Relaxed structures from a DFT study of MoF5 adsorbed on Mo(321)

They can include metastable forms and reference structures, such as a clean host or a free molecule. Learned potentials proposed many of the starting structures, and made any amorphous part.

A slab (F5Mo67), relaxed in rev-vdW-DF2 with the first 30 atoms held:
72
Lattice="9.9571 0 0 -1.9914 11.1768 0 0 0 25" pbc="T T F"
Mo 0 0 6
Mo 7.966 1.863 6
Mo 5.974 3.726 6
Mo 3.983 5.588 6
Mo 1.991 7.451 6
Mo 0 9.314 6
Mo 2.987 0.532 6.841
Mo 0.996 2.395 6.841
Mo 8.961 4.258 6.841
Mo 6.97 6.121 6.841
Mo 4.978 7.983 6.841
Mo 2.987 9.846 6.841
Mo 5.974 1.065 7.683
Mo 3.983 2.927 7.683
Mo 1.991 4.79 7.683
Mo 0 6.653 7.683
Mo 7.966 8.516 7.683
Mo 5.974 10.379 7.683
Mo 8.961 1.597 8.525
Mo 6.97 3.46 8.525
Mo 4.978 5.322 8.525
Mo 2.987 7.185 8.525
Mo 0.996 9.048 8.525
Mo -0.996 10.911 8.525
Mo 3.983 0.266 9.366
Mo 1.991 2.129 9.366
Mo 0 3.992 9.366
Mo 7.966 5.854 9.366
Mo 5.974 7.717 9.366
Mo 3.983 9.58 9.366
Mo 6.991 0.799 10.22
Mo 5 2.658 10.227
Mo 3.006 4.519 10.219
Mo 1.001 6.382 10.199
Mo -0.985 8.252 10.22
Mo 6.989 10.127 10.208
Mo 0.042 1.317 11.071
Mo 8.006 3.176 11.075
Mo 6.016 5.046 11.076
Mo 4.009 6.906 11.053
Mo 2.031 8.755 11.066
Mo 0.05 10.626 11.057
Mo 6.999 7.466 11.837
Mo 3.011 1.866 11.933
Mo 1.01 3.733 11.895
Mo -0.992 5.603 11.885
Mo 5.019 9.286 11.913
Mo 3.021 11.146 11.901
Mo 1.957 6.1 12.738
Mo -0.002 7.958 12.736
Mo 7.968 0.521 12.763
Mo 5.978 2.373 12.776
Mo 3.977 4.235 12.794
Mo 7.971 9.834 12.77
Mo 0.95 1.09 13.452
Mo 8.973 2.983 13.461
Mo 6.995 4.817 13.465
Mo 4.995 6.66 13.517
Mo 0.965 10.416 13.459
Mo 2.925 8.555 13.603
Mo 6.027 9.009 14.235
Mo 3.95 10.896 14.216
Mo 3.957 1.538 14.291
Mo 7.948 7.209 14.297
Mo 2.018 3.511 14.389
Mo 0.041 5.337 14.356
Mo 3.297 5.947 15.125
F 2.474 7.728 15.585
F 3.108 2.442 15.903
F -0.865 6.539 15.868
F 0.975 4.398 16.002
F 4.129 5.002 16.525

A slab (F5Mo67), relaxed in rev-vdW-DF2 with the first 30 atoms held:
72
Lattice="9.9571 0 0 -1.9914 11.1768 0 0 0 25" pbc="T T F"
Mo 0 0 6
Mo 7.966 1.863 6
Mo 5.974 3.726 6
Mo 3.983 5.588 6
Mo 1.991 7.451 6
Mo 0 9.314 6
Mo 2.987 0.532 6.841
Mo 0.996 2.395 6.841
Mo 8.961 4.258 6.841
Mo 6.97 6.121 6.841
Mo 4.978 7.983 6.841
Mo 2.987 9.846 6.841
Mo 5.974 1.065 7.683
Mo 3.983 2.927 7.683
Mo 1.991 4.79 7.683
Mo 0 6.653 7.683
Mo 7.966 8.516 7.683
Mo 5.974 10.379 7.683
Mo 8.961 1.597 8.525
Mo 6.97 3.46 8.525
Mo 4.978 5.322 8.525
Mo 2.987 7.185 8.525
Mo 0.996 9.048 8.525
Mo -0.996 10.911 8.525
Mo 3.983 0.266 9.366
Mo 1.991 2.129 9.366
Mo 0 3.992 9.366
Mo 7.966 5.854 9.366
Mo 5.974 7.717 9.366
Mo 3.983 9.58 9.366
Mo 6.986 0.798 10.216
Mo 5.001 2.662 10.212
Mo 3.011 4.515 10.222
Mo 1.017 6.378 10.215
Mo -0.974 8.246 10.207
Mo 6.982 10.111 10.184
Mo 0.05 1.3 11.055
Mo 8.018 3.171 11.069
Mo 6.019 5.038 11.07
Mo 4.021 6.899 11.07
Mo 2.026 8.779 11.088
Mo 0.039 10.635 11.063
Mo 3.03 1.808 11.924
Mo 1.037 3.686 11.913
Mo -0.959 5.575 11.921
Mo 6.983 7.439 11.854
Mo 5.007 9.294 11.864
Mo 3.027 11.16 11.904
Mo 7.972 0.512 12.72
Mo 7.953 9.836 12.711
Mo 5.998 2.402 12.767
Mo 4.005 4.247 12.766
Mo 2.017 6.113 12.765
Mo -0.008 7.981 12.751
Mo 8.939 2.953 13.46
Mo 6.96 4.827 13.484
Mo 5.02 6.698 13.49
Mo 3.035 8.513 13.475
Mo 0.966 1.027 13.593
Mo 0.974 10.359 13.644
Mo 4.013 1.596 14.229
Mo 1.999 3.447 14.215
Mo 0.037 5.271 14.238
Mo 3.996 10.912 14.19
Mo 8.048 7.208 14.317
Mo 6.078 9.051 14.288
Mo -1.131 9.642 15.431
F 0.476 0.526 15.536
F 0.928 9.515 15.565
F 6.757 9.786 16.039
F -0.949 7.644 16.09
F -0.958 9.988 17.289
